Relaxed structures: Fm-3m Pt(110) on Pm-3m HfRu(110)

4 cells of Pt(110) on 3 of HfRu(110), with [1-10] along [1-11]; the film is strained by +0.2% and +0.2% in the plane and +0.0% along its normal. The learned potential PET-MAD placed the film on the substrate, for up to three pairs of terminations. DFT then relaxed up to 6 Å on each side of the interface, with the rest of the substrate held and the rest of the film rigid, and the same atoms of each slab alone.

The interface (Hf18Pt36Ru18), relaxed in r2SCAN+rVV10:
72
Lattice="3.2194 4.553 0 -6.4389 4.553 0 0 0 38.4" pbc="T T F"
Hf -3.214 2.275 6.931
Hf 0.005 2.275 6.931
Hf -3.214 6.828 6.931
Ru -4.824 4.545 7.154
Ru -1.604 4.545 7.154
Ru 1.615 4.545 7.154
Hf -6.435 4.551 9.222
Hf -3.216 4.551 9.222
Hf 0.004 4.551 9.222
Ru -1.609 2.274 9.271
Ru -4.829 6.827 9.271
Ru -1.609 6.827 9.271
Hf -3.219 2.276 11.556
Hf 0 2.276 11.556
Ru -4.829 4.553 11.556
Ru -1.61 4.553 11.556
Ru 1.61 4.553 11.556
Hf -3.219 6.829 11.556
Hf -0.001 0.012 13.828
Ru -1.61 2.277 13.817
Ru 1.603 2.284 13.804
Hf -3.219 4.544 13.828
Hf 0 4.554 13.842
Ru -1.604 6.824 13.804
Ru -4.83 4.555 16.032
Ru 1.609 4.535 16.105
Ru -1.61 4.575 16.104
Hf -3.221 6.832 16.067
Hf -3.201 2.268 16.153
Hf -0.021 2.288 16.155
Ru 1.523 2.183 18.233
Ru -1.525 6.928 18.231
Ru -1.613 2.279 18.345
Hf -3.212 4.704 18.369
Hf -3.228 8.96 18.372
Hf -0.001 4.558 18.683
Pt 0.048 1.331 20.452
Pt -3.277 3.234 20.453
Pt 1.676 3.518 20.493
Pt -1.684 5.598 20.492
Pt -4.044 5.685 21.787
Pt -2.404 7.988 21.787
Pt -0.838 3.444 21.856
Pt 0.828 5.675 21.855
Pt 0.002 1.152 23.226
Pt -3.23 3.417 23.226
Pt 1.626 3.407 23.22
Pt -1.635 5.715 23.219
Pt -0.811 3.429 24.609
Pt -4.034 5.7 24.598
Pt 0.802 5.694 24.609
Pt -2.414 7.975 24.598
Pt -0.005 1.147 25.997
Pt -3.225 3.423 25.997
Pt 1.605 3.423 25.997
Pt -1.615 5.7 25.997
Pt -0.809 3.424 27.357
Pt -4.028 5.7 27.357
Pt 0.801 5.7 27.357
Pt -2.418 7.977 27.357
Pt -0.002 1.148 28.737
Pt -3.222 3.425 28.737
Pt 1.607 3.425 28.737
Pt -1.612 5.701 28.737
Pt -0.803 3.422 30.238
Pt -4.023 5.699 30.238
Pt 0.806 5.699 30.238
Pt -2.413 7.975 30.238
Pt 0.004 1.147 31.407
Pt -3.216 3.424 31.407
Pt 1.613 3.424 31.407
Pt -1.606 5.7 31.407

The strained slab of Fm-3m Pt(110) alone (Pt36), relaxed in r2SCAN+rVV10:
36
Lattice="3.2194 4.553 0 -6.4389 4.553 0 0 0 24" pbc="T T F"
Pt 0.008 1.159 6.616
Pt -3.212 3.435 6.616
Pt 1.617 3.435 6.616
Pt -1.602 5.712 6.616
Pt -0.8 3.434 7.782
Pt -4.019 5.71 7.782
Pt 0.81 5.71 7.783
Pt -2.41 7.987 7.783
Pt -0.002 1.155 9.28
Pt -3.221 3.431 9.28
Pt 1.608 3.431 9.28
Pt -1.612 5.708 9.28
Pt -0.809 3.431 10.621
Pt -4.029 5.707 10.621
Pt 0.801 5.707 10.622
Pt -2.419 7.984 10.622
Pt -0.005 1.155 12.008
Pt -3.224 3.431 12.008
Pt 1.605 3.431 12.008
Pt -1.614 5.708 12.008
Pt -0.808 3.432 13.367
Pt -4.028 5.708 13.367
Pt 0.801 5.708 13.367
Pt -2.418 7.985 13.367
Pt -0.002 1.156 14.747
Pt -3.221 3.433 14.747
Pt 1.608 3.433 14.747
Pt -1.611 5.709 14.747
Pt -0.803 3.43 16.249
Pt -4.022 5.707 16.249
Pt 0.807 5.707 16.249
Pt -2.413 7.983 16.249
Pt 0.004 1.155 17.418
Pt -3.215 3.432 17.418
Pt 1.614 3.432 17.418
Pt -1.605 5.708 17.418
